Sr2MgBN3 (P4/mmm)

Sr2MgBN3 was derived from Sr2CaBN3 (P4/mmm; itself a constructed crystal) by replacing Ca by Mg.

Method
We optimised the atoms and lattice with plane-wave HSE06 in VASP, keeping the symmetry. We then ran PBEsol+SOC (GPAW) on the result. For comparison we relaxed it with r2SCAN (VASP) and the machine-learned potential PET-OMAD-S.

Computing times, on virtual CPUs of a shared Intel Xeon server
Method | k-points | One run
HSE06 (VASP) | 6×6×3 | not given
r2SCAN (VASP) | 6×6×3 | not given
PBEsol+SOC (GPAW) | 6×6×3 | 79 s on 2 CPUs
HLE17 (VASP) | 6×6×3 | not given
rSCAN (GPAW) | 6×6×3 | 2.6 min on 2 CPUs
r2SCANh (VASP) | 4×4×2 | not given
PET-OMAD-S | n/a | under 1 s on 1 CPU
One run is the wall time to compute the 7-atom cell from scratch, at fixed geometry with those k-points, plus any analysis of its bands, orbitals and charges, which differs between methods.

A machine-learned potential finds that this structure, once disturbed, distorts and gains at least 109 meV per atom.

Properties
Property | Method and value
Band gap (eV) | HSE06 gives 1.37, r2SCAN gives 0.98, PBEsol+SOC gives 0.57
Formation energy (eV/atom) | HSE06 gives −0.786, r2SCAN gives −0.951, PET-OMAD-S gives −0.868
Volume per atom (Å³) | HSE06 gives 15.84, r2SCAN gives 15.89, PET-OMAD-S gives 15.49
Bulk modulus (GPa) | PET-OMAD-S gives 80
Harmonic-mean electron mass (m_e) | r2SCAN gives 0.212, PBEsol+SOC gives 0.174
Harmonic-mean hole mass (m_e) | r2SCAN gives 0.89, PBEsol+SOC gives 0.89
Shear modulus (GPa) | PET-OMAD-S gives 31

In HSE06 the gap is indirect; the valence edge is mainly N p; the conduction edge is mainly N s and Mg s.

Stability
At 0 K, PBEsol in the program Quantum ESPRESSO finds it unstable, with imaginary vibration at the zone centre (down to 187i cm⁻¹).

Structure
The crystal is tetragonal (P4/mmm). Its primitive cell in fractional coordinates:
a, b, c = 3.489, 3.489, 9.107 Å; α, β, γ = 90°, 90°, 90°
B 0.5 0.5 0.5
N 0 0 0
N 0.5 0.5 0.3531
N 0.5 0.5 0.6469
Mg 0.5 0.5 0
Sr 0 0 0.276
Sr 0 0 0.724

Sr has 5 N at 2.51 to 2.57 Å; Mg has 4 N at 2.47 Å.